Relaxed structures: Cd0.1875Mg0.8125Se/Cd0.8125Mg0.1875S on InP(001)

Each layer is strained to the substrate's lattice, and an alloy is one quasirandom cell.

A superlattice of the two layers (Cd23Mg25S24Se24), relaxed in r2SCAN:
96
Lattice="8.3226 0 0 0 8.3226 0 0 0 35.3977" pbc="T T T"
Mg 4.172 4.177 0.77
Mg 8.314 4.174 0.8
Mg 4.171 8.312 0.755
Cd 8.312 8.306 0.79
Se 2.092 4.171 2.267
Se 6.232 4.164 2.29
Se 2.15 8.312 2.31
Se 6.171 8.319 2.335
Mg 2.112 2.093 3.775
Mg 6.21 2.094 3.795
Mg 2.112 6.228 3.793
Mg 6.209 6.228 3.802
Se 0.005 2.081 5.222
Se 0.002 6.241 5.229
Se 4.155 2.084 5.33
Se 4.158 6.237 5.339
Mg 4.16 0.001 6.832
Mg 4.16 4.159 6.835
Cd 0.002 0.002 6.852
Cd 0.002 4.159 6.854
Se 2.141 0 8.408
Se 6.182 0 8.406
Se 2.143 4.161 8.403
Se 6.18 4.161 8.4
Mg 2.1 2.083 9.894
Mg 6.222 2.083 9.893
Mg 2.1 6.239 9.895
Mg 6.222 6.239 9.894
Se 0 2.133 11.353
Se 4.161 2.081 11.418
Se 0 6.189 11.355
Se 4.161 6.242 11.421
Cd 0.001 0.001 12.927
Mg 4.159 0.002 12.909
Mg 0.001 4.16 12.917
Mg 4.159 4.16 12.916
Se 2.08 4.156 14.419
Se 6.242 4.158 14.411
Se 2.144 0.006 14.483
Se 6.177 0.003 14.475
Mg 6.225 2.1 15.941
Mg 2.097 6.223 15.936
Mg 6.223 6.222 15.93
Mg 2.097 2.101 15.957
Se 8.314 2.081 17.409
Se 4.164 6.167 17.441
Se 8.319 6.246 17.383
Se 4.171 2.151 17.464
Mg 4.172 4.169 19.032
Cd 8.302 4.174 19.015
Cd 4.18 8.311 18.984
Cd 8.307 8.314 19.019
S 2.133 4.164 20.387
S 6.181 4.232 20.444
S 2.092 8.319 20.451
S 6.232 8.265 20.507
Cd 2.1 2.099 21.877
Cd 6.222 2.105 21.865
Cd 2.103 6.223 21.894
Mg 6.226 6.231 21.88
S 8.264 6.237 23.249
S 8.32 2.087 23.302
S 4.227 6.175 23.314
S 4.163 2.142 23.366
Mg 4.164 4.172 24.736
Cd 4.169 8.306 24.721
Cd 8.317 8.308 24.736
Cd 8.314 4.178 24.751
S 2.141 4.167 26.124
S 6.175 4.161 26.136
S 2.087 8.32 26.188
S 6.236 8.322 26.203
Cd 2.102 2.102 27.63
Cd 6.222 2.102 27.631
Cd 2.102 6.223 27.63
Cd 6.219 6.22 27.631
S 4.165 2.139 29.138
S 8.32 2.09 29.071
S 4.16 6.18 29.127
S 8.321 6.235 29.057
Mg 4.17 4.165 30.521
Cd 8.306 4.169 30.542
Cd 4.176 8.316 30.519
Cd 8.309 8.318 30.52
S 2.146 4.164 31.893
S 6.171 4.229 31.943
S 2.08 8.32 31.963
S 6.244 8.268 32.013
Cd 2.097 2.103 33.384
Cd 6.227 2.108 33.367
Cd 2.099 6.219 33.402
Mg 6.231 6.227 33.378
S 8.319 2.149 34.82
S 4.232 6.237 34.817
S 8.261 6.171 34.764
S 4.166 2.086 34.874
